Relaxed structures: amorphous In74Ge10Si9Zr7 oxide

A learned potential made each cell by melting and quenching, and DFT then relaxed it at 0 K.

A cell of the glass, with its volume free (Ge4In28O62Si3Zr3), relaxed in r2SCAN+rVV10:
100
Lattice="10.921 0 0 0 10.921 0 0 0 10.921" pbc="T T T"
O 9.275 4.771 0.268
O 7.746 10.918 0.317
In 4.323 10.725 0.446
O 0.551 2.787 0.506
In 1.526 7.362 0.53
O 3.981 5.759 0.632
In 4.999 3.91 0.656
O 5.252 1.688 0.813
O 10.894 10.715 0.929
In 8.678 6.54 1.106
O 8.359 8.609 1.081
Ge 9.97 3.506 1.209
O 3.068 8.521 1.233
In 2.046 4.4 1.278
In 5.116 7.361 1.348
In 1.479 1.123 1.536
O 8.731 2.308 1.734
O 10.731 7.119 1.829
O 5.495 9.396 1.775
O 6.829 6.275 2.059
In 10.217 9.126 2.137
O 3.284 0.248 2.253
In 7.252 10.143 2.387
O 2.644 2.837 2.481
O 10.679 4.329 2.626
O 5.231 3.834 2.671
O 2.02 5.977 2.686
In 4.596 1.888 3.003
In 2.767 9.326 3.127
O 6.649 1.139 3.234
O 0.436 1.487 3.284
Ge 8.03 2.241 3.383
O 8.951 10.111 3.461
O 0.795 9.561 3.597
Zr 0.192 5.958 3.738
O 4.699 7.14 3.675
In 6.23 5.275 3.802
O 7.779 3.892 3.897
O 9.379 7.07 3.943
In 10.421 0.161 4.518
In 1.742 2.502 4.453
In 3.15 5.81 4.451
O 4.054 9.65 4.718
O 9.019 1.873 4.767
O 3.631 1.729 4.905
O 1.461 4.447 5.027
Ge 5.13 8.246 5.032
O 6.803 8.683 4.97
O 1.601 7.089 5.061
O 4.635 4.679 5.17
Ge 8.765 6.664 5.534
O 9.937 5.212 5.692
O 7.273 5.777 5.68
In 8.349 3.682 5.97
O 0.781 1.314 6.121
In 3.983 0.254 6.265
O 4.291 7.521 6.414
O 6.179 0.187 6.489
O 9.571 10.769 6.489
In 7.768 9.652 6.637
O 6.562 2.884 6.67
O 9.1 7.889 6.722
In 2.102 7.957 6.9
In 4.62 3.876 7.035
In 0.767 4.766 6.997
Si 10.515 0.985 7.182
O 9.499 2.289 7.393
Si 6.199 1.499 7.488
O 0.605 9.241 7.551
O 3.28 9.839 7.643
O 4.573 1.801 7.733
O 2.599 4.022 7.841
O 0.6 6.592 7.823
O 6.795 8.548 8.081
O 8.489 4.428 8.2
O 5.117 5.347 8.436
In 4.801 8.316 8.475
Zr 10.188 7.908 8.59
O 0.278 0.824 8.694
O 0.127 3.731 8.737
O 7.098 1.189 8.75
Si 9.483 3.278 8.757
O 2.964 7.536 8.955
O 8.999 9.677 9.032
In 1.728 10.02 9.129
In 7.041 5.63 9.287
In 1.78 2.527 9.409
In 3.225 5.493 9.462
O 8.632 7.066 9.753
O 5.361 9.872 9.858
O 9.178 2.343 10.054
Zr 7.302 9.035 10.102
O 0.477 8.613 10.154
In 9.692 0.265 10.295
O 6.064 7.32 10.323
O 2.449 0.621 10.388
O 3.203 3.502 10.51
O 6.671 3.93 10.454
O 1.389 5.552 10.588
In 7.093 1.915 10.694

A cell of the glass, with its volume free (Ge4In28O62Si4Zr2), relaxed in r2SCAN+rVV10:
100
Lattice="10.9122 0 0 0 10.9122 0 0 0 10.9122" pbc="T T T"
O 5.758 2.025 0.02
In 4.196 3.527 0.045
In 6.953 6.221 0.015
In 9.924 4.473 0.055
O 7.875 0.713 0.169
In 10.582 8.259 0.749
In 9.866 1.046 0.805
O 3.342 9.821 0.753
In 2.216 0.706 1.043
O 0.989 4.8 1.035
O 7.291 7.967 1.152
O 1.546 7.612 1.584
O 3.442 2.34 1.656
O 9.909 9.989 1.696
O 8.818 3.746 1.792
In 6.91 1.194 1.985
O 0.424 1.786 2.109
O 6.829 5.581 2.1
O 5.742 10.426 2.299
O 6.277 3.083 2.533
O 9.801 7.107 2.476
In 1.79 3.342 2.592
Si 7.486 4.214 2.63
O 4.57 7.457 2.68
In 0.762 6.131 2.832
In 2.752 8.795 2.828
O 1.697 10.576 2.812
O 8.856 1.182 2.925
O 3.614 4.619 2.891
In 6.644 7.475 3.078
Zr 10.687 10.633 3.472
In 4.504 2.715 3.723
Ge 3.905 6.146 3.669
In 9.819 2.929 3.797
O 0.432 4.334 3.774
Si 5.376 10.362 3.884
O 0.387 8.719 4.077
O 8.026 4.177 4.155
O 2.406 6.891 4.227
Ge 9.683 7.75 4.154
O 2.588 2.305 4.303
O 5.562 0.968 4.434
O 3.982 9.702 4.363
O 8.033 7.078 4.538
O 6.536 9.367 4.542
O 9.096 9.45 4.634
O 5.278 5.904 4.753
O 10.749 1.167 4.961
O 10.505 6.539 5.2
O 5.484 3.332 5.521
Si 7.783 9.734 5.581
O 7.89 0.419 5.841
In 8.527 5.38 5.831
In 1.763 1.238 5.903
O 9.809 3.555 5.996
Si 5.472 4.884 6.04
In 0.999 7.886 6.181
O 1.799 9.854 6.293
In 6.072 1.491 6.556
In 9.446 1.61 6.674
In 3.75 9.8 6.73
O 3.652 1.158 6.864
O 6.744 5.303 6.878
O 7.717 8.803 6.937
O 4.134 4.975 6.968
O 5.688 10.348 7.079
O 1.559 3.016 7.185
In 0.341 4.764 7.15
O 10.429 8.686 7.414
O 9.45 5.723 7.63
O 1.57 6.425 7.648
O 4.838 7.935 7.606
O 0.13 0.902 7.776
In 3.523 3.126 7.836
O 7.846 2.022 7.898
Ge 6.289 8.865 8.081
O 5.442 2.373 8.438
In 9.237 7.468 8.611
In 4.373 6.161 8.693
In 0.167 10.038 8.809
O 3.28 10.004 8.926
O 7.157 7.627 9.216
In 0.846 2.267 9.25
O 0.344 4.272 9.282
O 3.049 4.54 9.442
In 4.657 0.642 9.478
O 6.06 9.959 9.547
Zr 7.457 2.596 9.746
O 2.963 1.9 9.903
In 1.484 5.98 9.971
O 1.129 8.646 10.027
O 9.411 9.217 9.964
O 9.589 2.447 10.184
O 7.928 4.515 10.189
O 3.31 7.216 10.162
Ge 2.857 8.902 10.245
O 5.325 5.202 10.313
O 10.237 6.559 10.422
O 0.67 0.508 10.494
In 7.584 9.561 10.872

A cell of the glass, with its volume free (Ge4In28O62Si3Zr3), relaxed in r2SCAN+rVV10:
100
Lattice="10.8731 0 0 0 10.8731 0 0 0 10.8731" pbc="T T T"
O 5.221 4.738 0.108
O 0.128 6.492 0.16
O 2.211 3.908 0.281
Si 2.532 10.105 0.344
Ge 3.586 5.05 0.714
In 6.861 5.888 0.68
O 9.215 9.335 0.657
O 9.432 4.144 0.876
O 4.062 9.816 0.867
O 0.3 1.72 1.04
O 6.725 10.459 0.954
In 5.045 0.88 1.206
In 1.529 7.685 1.183
O 8.631 6.83 1.318
O 6.068 7.775 1.503
O 1.47 9.844 1.586
O 3.23 6.546 1.784
In 8.056 3.042 2.039
In 1.774 2.79 2.104
In 10.146 5.536 2.182
O 3.151 1.17 2.274
In 8.051 8.663 2.35
O 3.595 4.094 2.38
In 10.729 0.257 2.454
O 6.229 1.936 2.55
O 6.684 4.73 2.559
O 8.848 1.233 2.824
In 4.566 8.327 2.785
O 0.401 7.199 2.882
O 0.951 4.503 3.156
O 9.968 9.456 3.42
O 4.675 10.359 3.409
In 5.154 3.375 3.633
O 9.007 4.334 3.619
Si 3.538 0.583 3.809
O 0.734 1.685 3.77
In 2.724 5.622 3.779
O 3.043 7.715 3.994
Si 10.38 7.999 4.027
O 7.197 9.63 4.015
In 7.299 0.853 4.139
O 8.942 7.214 4.063
O 6.05 7.246 4.188
In 7.448 5.589 4.42
O 4.029 1.871 4.63
In 10.506 3.413 4.651
O 2.334 10.707 4.699
O 4.684 4.98 4.846
O 6.682 2.796 5.12
Ge 6.358 8.607 5.223
O 0.413 8.03 5.361
In 2.694 8.843 5.614
Zr 0.951 1.081 5.864
O 9.872 1.815 5.912
O 1.395 3.098 5.917
O 2.411 5.581 5.854
O 4.834 9.235 5.913
O 7.167 0.517 6.218
O 10.436 4.892 6.267
O 7.395 5.37 6.482
O 7.229 8.469 6.74
Ge 6.347 2.197 6.769
Zr 4.245 4.953 6.781
Ge 1.262 4.641 6.877
O 10.712 10.413 6.873
In 8.95 0.629 7.449
In 10.827 7.826 7.353
O 5.029 1.139 7.467
O 2.034 8.8 7.538
O 1.991 1.023 7.612
In 5.881 10.121 7.587
O 5.38 3.55 7.678
O 4.816 6.584 7.715
In 8.934 4.546 7.757
O 7.767 2.552 7.893
O 2.678 4.014 8.024
O 1.203 6.191 7.988
In 6.976 6.769 8.017
O 9.232 6.742 8.307
In 3.459 1.967 8.682
In 3.251 7.649 8.782
In 0.907 10.498 8.792
O 7.55 10.455 8.8
O 10.636 3.865 8.879
O 4.739 9.113 8.993
O 10.54 8.849 9.198
O 10.016 0.831 9.365
O 7.49 5 9.461
In 6.415 3.232 9.657
In 1.202 5.119 9.765
O 7.244 7.599 9.955
O 2.349 0.473 10.207
O 3.025 6.132 10.178
O 4.862 1.954 10.261
Zr 9.369 7.634 10.259
O 2.178 8.746 10.338
In 10.062 2.648 10.442
In 8.352 0.136 10.603
In 5.85 8.999 10.663
O 7.903 2.195 10.864

A cell of the glass, with its volume free (Ge3In28O62Si4Zr3), relaxed in r2SCAN+rVV10:
100
Lattice="10.9147 0 0 0 10.9147 0 0 0 10.9147" pbc="T T T"
O 4.289 7.354 0.016
In 3.036 9.009 0.345
O 6.259 2.026 0.474
O 5.728 4.877 0.458
O 3.311 2.071 0.557
O 0.661 3.127 0.683
O 10.261 9.169 0.661
Ge 1.278 4.798 0.848
O 8.882 0.945 0.893
O 4.732 10.222 0.909
O 2.999 4.954 1.062
O 1.615 10.854 1.235
Zr 8.505 9.902 1.417
In 9.636 2.839 1.694
In 4.837 6.353 1.727
O 6.721 8.724 1.927
O 2.051 8.198 1.974
O 0.682 5.727 2.193
O 9.008 4.769 2.368
In 2.356 1.375 2.513
In 6.14 1.81 2.543
In 0.614 9.554 2.631
Ge 5.224 9.886 2.551
O 8.779 7.762 2.765
O 6.536 6.309 3.116
O 9.631 10.355 3.088
O 4.243 0.551 3.229
O 0.124 2.103 3.182
Si 7.216 7.802 3.219
O 4.517 8.398 3.173
O 6.689 10.816 3.195
O 8.084 2.433 3.251
O 5.528 3.584 3.442
Zr 9.969 6.227 3.371
In 2.071 6.822 3.537
O 2.725 3.136 3.636
O 3.906 5.747 3.651
In 7.467 4.409 3.885
O 0.231 7.917 4.087
O 1.634 10.696 4.196
In 9.443 1.057 4.31
Ge 4.065 4.089 4.279
O 0.589 5.25 4.734
O 6.864 8.473 4.669
In 0.908 3.198 4.814
O 8.818 5.68 4.972
In 4.771 7.693 5.23
O 2.718 7.677 5.291
In 3.299 0.505 5.352
In 6.538 10.547 5.525
O 8.035 0.938 5.835
In 1.139 8.945 5.788
O 5.169 1.321 5.87
O 10.339 2.187 5.924
O 7.06 3.958 5.992
O 4.092 4.094 6.035
O 4.682 9.695 6.036
O 2.076 2.112 6.197
In 10.531 5.897 6.491
O 10.275 9.905 6.677
O 5.6 6.625 6.754
O 9.015 7.479 6.774
In 8.549 2.742 6.95
In 7.529 5.955 6.91
O 2.087 10.466 6.955
In 5.574 2.864 7.137
O 0.751 7.449 7.288
In 0.36 0.835 7.493
Si 9.296 8.88 7.516
In 2.678 3.524 7.66
O 9.263 4.688 7.7
O 1.06 4.843 7.694
O 7.82 9.613 7.69
In 3.763 9.686 7.954
O 3.317 7.721 8.2
O 9.554 1.802 8.545
O 7.058 3.127 8.639
O 1.26 2.368 8.838
O 4.25 2.553 8.813
Zr 1.781 6.616 8.775
O 6.394 0.498 8.947
In 5.065 6.845 8.934
O 5.569 8.972 8.907
O 3.461 5.182 8.975
O 7.057 6.258 8.996
O 9.809 8.566 9.028
Si 6.904 9.849 9.038
In 10.588 3.777 9.188
O 0.288 10.71 9.518
O 3.198 10.637 9.715
In 7.994 1.599 10.007
O 1.326 8.288 10.048
Si 10.882 9.206 10.055
In 7.359 4.648 10.152
O 0.662 5.444 10.238
In 4.814 0.897 10.376
O 7.731 9.809 10.417
In 1.625 1.147 10.453
In 4.098 3.868 10.564
O 8.995 3.552 10.65

A cell of the glass, with its volume free (Ge4In28O60Si3Zr2), relaxed in r2SCAN+rVV10:
97
Lattice="10.8167 0 0 0 10.8167 0 0 0 10.8167" pbc="T T T"
In 2.93 0.763 0.08
Si 9.387 10.535 0.204
In 4.061 7.704 0.274
Ge 3.988 4.187 0.44
O 9.991 9.011 0.434
In 7.06 1.962 0.619
In 8.822 7.196 0.65
O 5.825 8.761 0.712
O 7.841 10.573 0.733
O 4.96 5.837 0.937
O 1.674 7.469 0.87
O 10.157 0.869 1.057
In 1.251 5.45 1.061
O 5.536 3.363 1.171
O 3.221 9.576 1.376
O 7.93 5.414 1.617
O 2.82 4.337 1.893
O 2.37 1.277 1.971
O 5.896 0.775 2.205
O 8.306 2.46 2.288
Si 9.838 1.792 2.376
O 10.803 3.131 2.379
O 8.05 8.05 2.369
In 1.687 8.637 2.574
Zr 6.56 9.435 2.555
O 0.138 5.938 2.889
In 6.439 6.129 2.946
In 3.801 0.206 2.998
In 9.279 4.623 3.02
In 2.096 2.907 3.217
O 5.305 7.76 3.178
In 5.963 2.455 3.556
O 9.966 0.909 3.718
O 0.008 8.918 3.663
O 2.469 6.986 3.858
O 6.13 4.417 4.056
O 5.194 9.983 4.128
O 3.995 2.067 4.189
O 2.583 9.763 4.174
O 8.168 6.148 4.339
Ge 1.103 6.053 4.415
O 7.756 9.74 4.355
In 9.144 8.073 4.582
O 1.445 1.704 4.839
O 1.582 4.414 4.795
In 4.003 8.149 4.813
O 9.387 3.772 4.915
In 0.802 10.445 5.031
In 8.725 0.823 5.369
O 7.055 2.198 5.459
In 7.56 4.446 5.618
O 0.001 6.716 5.642
In 0.271 3.152 5.915
In 6.25 9.742 5.893
O 9.904 9.826 6.01
In 3.212 1.666 6.157
O 5.804 7.774 6.233
O 3.041 8.278 6.631
O 4.72 0.167 6.795
O 9.878 1.791 6.911
O 8.699 7.362 6.926
O 7.616 0.019 6.991
O 1.764 0.113 6.955
O 4.828 2.825 7.192
O 6.401 4.998 7.29
O 1.763 2.691 7.392
O 3.617 4.944 7.478
Ge 10.349 6.572 7.463
In 6.306 1.492 7.567
Si 5.024 4.283 7.877
In 9.06 9.431 7.859
O 9.473 5.016 7.962
O 1.138 5.858 7.977
Zr 6.711 7.101 8
In 3.233 9.907 7.987
In 3.068 6.809 8.057
In 0.369 1.203 8.41
O 10.558 8.05 8.53
O 7.176 8.948 8.665
In 2.023 4.04 8.886
O 5.026 7.06 9.022
O 9.541 0.021 9.419
O 2.818 8.349 9.425
O 5.228 4.191 9.484
O 6.706 1.256 9.555
O 0.159 3.156 9.572
Ge 9.656 4.328 9.616
O 4.289 10.734 9.584
O 1.423 10.768 9.72
O 7.758 6.538 9.797
In 6.206 10.104 10.031
In 0.932 8.717 10.107
O 8.185 3.568 10.191
O 3.136 2.81 10.349
O 2.783 5.375 10.318
In 6.691 5.011 10.722
O 10.258 5.594 10.789

A cell of the glass, with its volume free (Ge4In28O62Si3Zr3), relaxed in r2SCAN+rVV10:
100
Lattice="10.9472 0 0 0 10.9472 0 0 0 10.9472" pbc="T T T"
O 6.25 4.079 0.067
In 10.569 5.2 0.188
O 3.517 5.665 0.286
Si 7.445 3.043 0.493
O 0.742 1.004 0.628
O 7.17 6.587 0.597
O 7.679 9.366 0.746
O 3.496 1.567 0.871
In 2.946 3.559 0.931
O 8.97 3.617 0.881
O 4.933 7.934 0.924
O 9.053 0.684 1.059
O 5.677 10.676 1.207
O 0.94 4.087 1.355
Zr 5.502 5.702 1.351
In 8.933 7.706 1.398
O 2.452 9.641 1.426
In 0.401 10.078 1.477
Ge 7.411 0.201 1.62
O 6.939 2.021 1.697
In 10.543 2.241 1.815
O 9.913 5.933 2.197
In 3.857 0.183 2.309
O 4.334 3.981 2.365
In 3.212 7.969 2.397
In 6.205 8.781 2.399
O 10.111 8.909 2.644
O 6.706 4.611 2.703
O 4.621 6.529 3.032
In 0.702 5.355 3.217
O 7.528 7.42 3.163
O 10.901 0.546 3.271
O 7.487 10.481 3.261
In 8.582 4.55 3.356
In 5.832 2.796 3.53
O 4.541 9.246 3.489
O 10.349 3.488 3.569
O 1.853 7.037 3.718
O 5.005 0.951 3.945
O 2.04 4.014 4.13
O 2.667 10.764 4.086
In 9.316 10.079 4.243
In 3.826 5.114 4.305
O 7.755 2.715 4.54
Ge 1.092 0.177 4.591
Ge 7.544 7.279 4.907
O 8.266 5.689 5.142
O 4.897 3.611 5.28
Zr 4.614 10.298 5.281
In 0.527 3.424 5.461
O 8.579 8.581 5.519
O 0.283 9.812 5.47
O 0.205 5.61 5.71
O 9.084 0.689 5.832
O 0.995 1.41 5.829
O 6.12 7.528 5.83
Si 8.33 2.146 5.94
In 1.74 7.216 5.882
O 3.392 5.984 6.149
O 3.576 8.709 6.372
In 3.666 2.584 6.52
O 9.557 3.235 6.478
O 6.247 10.366 6.467
O 3.772 0.552 6.674
In 9.41 5.512 6.87
O 1.835 3.364 7.156
In 10.826 0.143 7.255
O 7.339 2.181 7.253
In 4.782 6.966 7.371
In 7.689 9.143 7.4
O 1.109 7.98 7.717
O 9.008 7.215 7.971
In 5.682 0.662 8.095
In 2.857 9.385 8.174
O 9.585 9.663 8.217
O 4.691 2.464 8.367
O 8.167 4.693 8.472
In 9.2 2.942 8.696
Ge 1.622 4 8.747
O 5.646 5.625 8.672
O 6.325 8.13 8.675
O 1.439 10.721 8.697
In 6.231 3.701 8.752
O 2.592 5.428 8.766
O 10.209 1.271 8.914
O 10.862 4.387 9.093
Zr 10.619 8.019 9.128
O 7.125 10.574 9.21
O 3.581 7.7 9.303
O 4.202 10.545 9.398
In 7.469 6.49 9.466
O 2.248 2.929 9.945
O 7.617 2.278 9.996
Si 2.746 6.481 10.007
In 9.062 10.838 10.02
In 2.392 0.821 10.22
O 9.483 6.785 10.435
In 5.664 9.3 10.36
O 1.211 6.858 10.476
O 10.441 9.315 10.682
